Relaxed structures from a DFT study of an O vacancy in amorphous In-Ga-Zn oxide (In:Ga:Zn = 4:1:1)

They can include metastable forms and reference structures, such as a clean host or a free molecule. Learned potentials proposed many of the starting structures, and made any amorphous part.

A periodic cell (Ga12In48O101Zn12), relaxed in HSE06:
173
Lattice="13.2307 0 0 0 13.2307 0 0 0 13.2307" pbc="T T T"
O 5.462 4.23 0.001
O 6.032 7.088 0.029
Ga 2.616 9.923 0.124
In 8.059 0.27 0.273
O 10.974 4.665 0.302
O 0.815 9.73 0.348
O 6.34 12.368 0.297
In 7.269 8.754 0.425
Ga 10.917 2.88 0.459
O 3.427 2.086 0.615
In 9.399 6.004 0.653
Ga 12.751 8.351 0.894
In 12.913 11.39 0.854
In 4.628 5.897 1.082
O 8.713 10.097 1.12
In 7.112 3.685 1.2
O 11.546 9.792 1.165
O 1.058 12.961 1.223
O 11.153 7.123 1.428
O 11.398 12.783 1.375
In 1.867 3.465 1.474
Zn 5.161 11.626 1.644
O 3.462 10.363 1.668
O 3.699 12.944 1.69
O 0.382 5.169 1.894
O 8.347 7.444 1.952
In 12.705 1.081 2.067
Ga 4.431 1.333 2.072
O 6.186 9.848 2.079
O 10.983 2.396 2.234
O 8.7 4.539 2.216
O 3.239 4.755 2.234
O 6.141 2.057 2.256
O 3.616 7.335 2.255
In 10.025 8.791 2.294
O 8.428 13.082 2.387
Zn 1.9 6.424 2.457
O 0.441 7.796 2.466
Zn 2.298 11.763 2.532
O 5.989 5.126 2.61
O 0.811 2.404 2.912
In 7.639 11.066 2.927
In 4.523 8.997 2.967
In 10.335 12.438 3.139
In 12.111 6.292 3.201
O 0.656 10.948 3.215
O 5.927 12.557 3.336
O 3.634 2.113 3.504
In 7.495 6.375 3.494
O 9.614 10.49 3.637
In 10.034 3.56 3.676
In 4.677 3.901 3.768
In 7.157 1.044 3.914
O 11.413 8.282 3.882
O 12.068 0.118 3.965
In 0.107 9.139 4.067
O 10.481 5.47 4.231
O 5.915 7.881 4.342
O 3.8 10.3 4.415
In 2.138 1.067 4.484
O 8.542 2.482 4.626
Zn 0.16 3.569 4.63
O 0.189 5.558 4.732
O 8.641 7.832 4.892
O 6.973 10.757 5.043
In 0.32 12.138 4.969
O 9.52 12.991 5.029
O 5.948 2.703 5.076
O 3.964 5.159 5.189
O 7.577 5.3 5.24
Zn 4.639 6.845 5.206
In 5.125 11.844 5.156
O 11.579 2.894 5.293
O 1.482 8.086 5.262
In 10.388 9.276 5.428
O 1.466 2.604 5.636
O 12.283 10.325 5.564
In 11.12 0.863 5.761
Ga 7.529 3.554 5.804
O 6.658 0.121 5.944
O 3.794 0.169 5.894
In 7.164 8.877 5.867
In 9.408 6.148 6.042
Ga 0.903 6.522 6.127
In 2.907 9.428 6.1
In 8.278 12.051 6.344
O 1.531 10.962 6.566
In 5.214 1.568 6.713
O 10.703 7.609 6.695
O 8.94 10.067 6.736
O 3.868 7.722 6.752
O 12.521 12.853 6.78
O 9.436 4.272 6.995
Zn 3.635 4.791 6.998
O 4.399 10.854 6.995
O 1.647 5.103 7.179
In 11.251 3.397 7.41
In 2.787 12.358 7.438
O 10.241 1.521 7.543
Zn 12.845 10.854 7.454
In 1.685 2.804 7.647
O 3.858 2.942 7.556
O 6.985 3.413 7.578
O 0.321 7.206 7.786
O 6.44 8.663 7.852
O 8.225 6.294 8.105
O 12.896 2.394 8.184
O 1.981 0.819 8.375
In 11.686 7.758 8.418
O 8.879 12.265 8.38
O 12.081 5.1 8.509
Ga 8.23 4.478 8.568
In 4.767 7.339 8.572
Zn 9.538 10.376 8.604
In 12.99 0.426 8.713
O 4.367 5.354 8.732
O 11.517 9.881 8.652
O 5.347 1.052 8.764
Ga 0.704 5.512 8.772
In 5.093 10.52 8.889
Ga 9.719 0.597 9.028
Zn 5.449 3.405 8.974
Ga 7.641 7.74 9.014
O 0.353 11.758 9.198
O 3.456 11.937 9.396
Zn 6.894 0.15 9.487
O 1.516 3.792 9.589
O 8.893 8.863 9.666
O 9.642 4.055 9.842
O 4.127 8.911 9.752
In 3.487 0.966 9.912
O 11.271 0.377 10.017
O 8.336 1.274 10.027
O 6.975 4.131 10.14
Ga 11.146 5.062 10.129
O 1.647 6.322 10.146
O 6.31 11.642 10.053
O 10.966 6.939 10.231
O 6.354 7.173 10.223
Zn 2.029 11.082 10.352
In 3.141 4.837 10.478
O 0.877 9.567 10.485
In 12.334 10.64 10.541
O 4.188 2.975 10.569
Ga 9.869 8.196 11.118
O 12.37 4.339 11.249
O 1.723 1.095 11.269
In 0.57 2.808 11.337
In 8.427 2.969 11.32
In 1.372 7.872 11.397
In 4.847 8.099 11.629
O 10.809 9.675 11.569
In 6.445 5.539 11.673
O 4.288 6.013 11.678
O 4.422 0.417 11.757
In 5.313 11.69 11.89
O 12.503 11.973 12.108
In 11.15 0.311 12.159
O 3.001 11.372 12.213
O 5.877 9.728 12.327
In 4.991 2.368 12.393
O 8.85 7.586 12.48
O 3.003 8.346 12.549
O 9.429 12.402 12.458
O 9.71 1.92 12.698
O 1.457 4.077 12.744
O 8.134 4.7 12.682
O 13.147 7.246 12.691
O 7.053 2.029 12.797
In 2.554 0.177 13.004
O 12.436 1.915 13.038
Zn 10.021 10.671 13.027
In 12.918 5.264 13.121

A periodic cell (Ga12In48O101Zn12), relaxed in r2SCAN:
173
Lattice="13.2307 0 0 0 13.2307 0 0 0 13.2307" pbc="T T T"
O 6.027 7.104 0.028
Ga 2.597 9.89 0.076
In 8.068 0.267 0.249
O 10.983 4.673 0.294
O 0.796 9.719 0.29
O 6.319 12.386 0.297
In 7.286 8.759 0.391
Ga 10.901 2.892 0.457
In 9.415 6.027 0.633
O 3.502 1.954 0.708
Ga 12.75 8.35 0.869
In 12.97 11.41 0.919
In 4.6 5.896 1.059
O 8.733 10.114 1.104
In 7.122 3.707 1.208
O 11.563 9.813 1.186
O 0.988 13.072 1.194
O 11.364 12.794 1.349
O 11.152 7.136 1.416
In 1.959 3.341 1.468
O 3.502 10.214 1.604
Zn 5.138 11.537 1.557
O 3.614 12.782 1.707
O 0.38 5.123 1.917
O 8.348 7.477 1.93
In 12.702 1.112 2.047
O 6.185 9.877 2.073
Ga 4.562 1.063 2.242
O 10.956 2.396 2.235
O 3.252 4.708 2.232
O 6.149 2.144 2.304
O 8.711 4.599 2.25
O 3.596 7.274 2.323
In 10.04 8.793 2.307
O 0.45 7.784 2.439
O 8.377 13.063 2.401
Zn 1.887 6.352 2.492
O 5.998 5.16 2.594
Zn 2.503 11.497 2.767
In 7.695 11.046 2.857
O 0.82 2.407 2.953
In 4.538 8.951 2.97
In 10.337 12.473 3.134
In 12.118 6.289 3.191
O 0.677 10.949 3.158
O 5.694 12.866 3.287
O 3.651 2.034 3.504
In 7.561 6.334 3.466
O 9.65 10.506 3.643
In 10.073 3.595 3.701
In 4.713 3.835 3.709
In 7.196 1.108 3.943
O 11.42 8.273 3.896
O 12.074 0.142 3.959
In 0.112 9.136 4.042
O 10.461 5.529 4.254
O 3.693 10.429 4.289
O 5.88 7.931 4.355
In 2.114 1.063 4.476
Zn 0.192 3.592 4.602
O 8.58 2.53 4.666
O 0.231 5.572 4.708
O 8.63 7.878 4.867
O 6.942 10.835 4.911
In 0.32 12.147 4.959
O 9.5 13.051 5.008
O 5.977 2.722 5.1
Zn 4.665 6.77 5.148
In 5.098 11.933 5.107
O 3.97 5.098 5.161
O 1.519 8.09 5.216
O 11.598 2.936 5.29
O 7.531 5.353 5.277
In 10.386 9.307 5.426
O 12.293 10.349 5.543
O 1.467 2.616 5.633
In 11.132 0.895 5.766
Ga 7.549 3.597 5.84
In 7.134 8.945 5.827
O 6.651 0.137 5.949
O 3.771 0.205 5.918
In 9.374 6.204 6.074
Ga 0.949 6.533 6.108
In 2.932 9.434 6.059
In 8.276 12.096 6.34
O 1.531 10.946 6.554
In 5.22 1.597 6.733
O 3.892 7.704 6.694
O 10.681 7.662 6.721
O 8.886 10.1 6.715
O 12.512 12.857 6.791
O 4.426 10.842 6.914
O 9.407 4.293 6.988
Zn 3.672 4.785 6.987
O 1.674 5.109 7.165
In 11.241 3.432 7.417
Zn 12.855 10.863 7.45
In 2.777 12.352 7.439
O 10.217 1.55 7.541
In 1.686 2.815 7.643
O 3.859 2.947 7.593
O 6.975 3.428 7.606
O 0.361 7.232 7.76
O 6.431 8.72 7.847
O 8.22 6.323 8.115
O 12.883 2.412 8.188
O 1.977 0.824 8.377
In 11.725 7.777 8.421
O 8.9 12.281 8.379
O 12.086 5.145 8.498
Ga 8.224 4.5 8.589
In 4.742 7.333 8.552
O 11.512 9.913 8.637
Zn 9.539 10.402 8.59
In 13.011 0.436 8.728
O 4.369 5.339 8.741
O 5.366 1.056 8.782
Ga 0.724 5.52 8.755
In 5.144 10.504 8.829
Ga 9.74 0.61 9.035
Zn 5.446 3.412 9.007
Ga 7.631 7.782 9.012
O 0.395 11.756 9.182
O 3.497 11.917 9.375
Zn 6.912 0.15 9.486
O 1.514 3.786 9.585
O 4.107 8.93 9.724
O 8.895 8.902 9.66
O 9.665 4.06 9.835
In 3.489 0.969 9.918
O 11.287 0.368 10.029
O 8.347 1.275 10.035
O 6.359 11.627 10.02
O 6.988 4.149 10.147
Ga 11.165 5.082 10.137
O 1.674 6.325 10.119
O 10.977 6.956 10.233
O 6.343 7.192 10.211
Zn 2.067 11.037 10.315
O 0.878 9.544 10.417
In 3.132 4.811 10.519
In 12.351 10.661 10.539
O 4.204 2.965 10.603
Ga 9.875 8.216 11.104
O 12.405 4.358 11.241
O 1.725 1.066 11.267
In 0.566 2.78 11.327
In 8.43 2.971 11.325
In 1.341 7.861 11.38
In 4.834 8.109 11.607
O 10.853 9.658 11.59
In 6.446 5.549 11.68
O 4.286 6.014 11.694
O 4.421 0.392 11.751
In 5.312 11.692 11.843
O 12.522 11.958 12.137
In 11.168 0.296 12.189
O 2.994 11.339 12.178
O 5.875 9.74 12.32
O 8.83 7.59 12.444
O 9.429 12.372 12.433
In 4.98 2.331 12.46
O 2.987 8.294 12.539
O 9.703 1.902 12.711
O 1.524 4.032 12.739
O 8.152 4.702 12.693
O 13.124 7.218 12.678
O 7.059 2.029 12.805
In 2.547 0.139 13.043
O 12.43 1.95 13.029
In 12.967 5.224 13.139
Zn 10.104 10.684 13.051
O 5.464 4.233 13.223

A periodic cell (Ga12In48O101Zn12), relaxed in HSE06:
173
Lattice="13.2307 0 0 0 13.2307 0 0 0 13.2307" pbc="T T T"
O 6.015 7.104 0.022
Ga 2.617 9.9 0.071
In 8.046 0.274 0.264
O 10.973 4.665 0.277
O 0.826 9.745 0.336
O 6.311 12.387 0.293
Ga 10.891 2.885 0.45
In 7.29 8.745 0.377
In 9.414 6.015 0.63
O 3.509 1.958 0.713
Ga 12.787 8.359 0.887
In 12.956 11.42 0.895
In 4.634 5.899 1.097
O 8.744 10.079 1.089
In 7.108 3.706 1.199
O 11.582 9.801 1.171
O 0.96 13.081 1.157
O 11.165 7.122 1.416
O 11.364 12.779 1.384
In 1.974 3.335 1.516
O 3.533 10.218 1.596
Zn 5.144 11.568 1.584
O 3.589 12.794 1.716
O 8.36 7.462 1.93
In 12.69 1.103 2.05
O 0.363 5.156 1.96
O 6.201 9.889 2.067
O 10.962 2.406 2.23
O 8.702 4.581 2.232
O 3.259 4.722 2.233
Ga 4.537 1.075 2.256
O 6.135 2.151 2.31
O 3.615 7.29 2.312
In 10.064 8.78 2.276
O 8.358 13.035 2.417
Zn 1.893 6.376 2.475
O 0.457 7.804 2.465
O 6.009 5.153 2.608
In 7.73 11.005 2.849
Zn 2.51 11.468 2.768
O 0.801 2.403 2.951
In 4.566 8.957 2.958
In 12.118 6.295 3.205
O 0.695 10.945 3.2
In 10.335 12.467 3.15
O 5.65 12.899 3.302
O 3.62 2.065 3.498
In 7.589 6.317 3.462
O 9.664 10.491 3.622
In 10.059 3.582 3.693
In 4.716 3.839 3.714
In 7.168 1.106 3.935
O 11.419 8.277 3.886
O 12.071 0.136 3.967
In 0.105 9.142 4.062
O 10.455 5.508 4.235
O 5.891 7.937 4.342
O 3.718 10.413 4.291
In 2.096 1.089 4.49
O 8.559 2.521 4.644
Zn 0.177 3.602 4.628
O 0.182 5.584 4.758
O 8.629 7.86 4.877
O 6.946 10.835 4.895
In 0.328 12.157 4.958
O 9.525 13.035 5.021
O 5.964 2.712 5.108
In 5.105 11.928 5.109
O 4.011 5.109 5.154
Zn 4.665 6.797 5.157
O 11.587 2.918 5.293
O 7.565 5.328 5.258
O 1.49 8.107 5.26
In 10.385 9.292 5.414
O 12.283 10.346 5.543
O 1.475 2.643 5.649
In 11.143 0.884 5.77
Ga 7.54 3.582 5.83
In 7.144 8.946 5.806
O 6.654 0.128 5.939
O 3.779 0.198 5.921
In 9.387 6.184 6.066
Ga 0.919 6.545 6.137
In 2.929 9.45 6.051
In 8.28 12.096 6.326
O 1.54 10.954 6.563
In 5.205 1.583 6.725
O 3.9 7.742 6.686
O 10.675 7.654 6.711
O 8.896 10.11 6.686
O 12.52 12.855 6.792
O 4.428 10.853 6.914
O 9.444 4.298 7.003
Zn 3.654 4.769 6.961
O 1.671 5.126 7.181
In 11.257 3.416 7.413
Zn 12.85 10.864 7.445
In 2.775 12.365 7.433
O 10.237 1.542 7.54
O 3.857 2.943 7.586
O 7.008 3.422 7.6
In 1.687 2.805 7.66
O 0.318 7.217 7.789
O 6.45 8.701 7.814
O 8.231 6.31 8.104
O 12.895 2.393 8.177
O 1.981 0.82 8.393
In 11.69 7.776 8.419
O 8.892 12.283 8.36
O 12.092 5.102 8.517
In 4.772 7.349 8.523
Ga 8.248 4.497 8.587
O 11.513 9.902 8.637
Zn 9.535 10.395 8.57
In 12.996 0.429 8.726
O 4.4 5.362 8.682
O 5.36 1.072 8.774
Ga 0.713 5.511 8.768
In 5.114 10.521 8.828
Ga 9.726 0.612 9.024
Zn 5.478 3.374 8.995
Ga 7.638 7.769 8.988
O 0.365 11.759 9.205
O 3.475 11.917 9.361
Zn 6.9 0.155 9.489
O 1.53 3.785 9.595
O 8.903 8.882 9.637
O 4.14 8.923 9.704
In 3.487 0.974 9.93
O 9.661 4.068 9.865
O 11.271 0.381 10.019
O 8.341 1.278 10.032
O 6.318 11.638 10.018
O 6.993 4.144 10.145
O 1.683 6.319 10.114
Ga 11.175 5.068 10.151
O 10.974 6.946 10.225
O 6.362 7.193 10.198
Zn 2.047 11.061 10.327
In 3.186 4.834 10.415
O 0.877 9.553 10.474
In 12.341 10.637 10.541
O 4.212 2.971 10.597
Ga 9.865 8.202 11.094
O 1.74 1.093 11.291
In 8.417 2.973 11.328
O 12.432 4.381 11.259
In 0.587 2.803 11.364
In 1.36 7.844 11.373
O 4.31 6.021 11.62
In 4.851 8.107 11.588
O 10.823 9.655 11.565
O 4.427 0.401 11.748
In 6.438 5.546 11.666
In 5.311 11.689 11.854
O 12.44 11.934 12.135
In 11.138 0.31 12.164
O 3.007 11.358 12.185
O 5.889 9.733 12.306
O 8.837 7.578 12.445
In 4.965 2.347 12.46
O 3.002 8.322 12.501
O 9.414 12.398 12.464
O 9.672 1.913 12.717
O 8.127 4.706 12.692
O 13.187 7.215 12.716
O 7.038 2.033 12.816
O 1.459 4.001 12.835
O 12.388 1.926 13.002
Zn 10.101 10.693 13.031
In 2.552 0.152 13.054
O 5.449 4.247 13.227
In 12.953 5.231 13.183
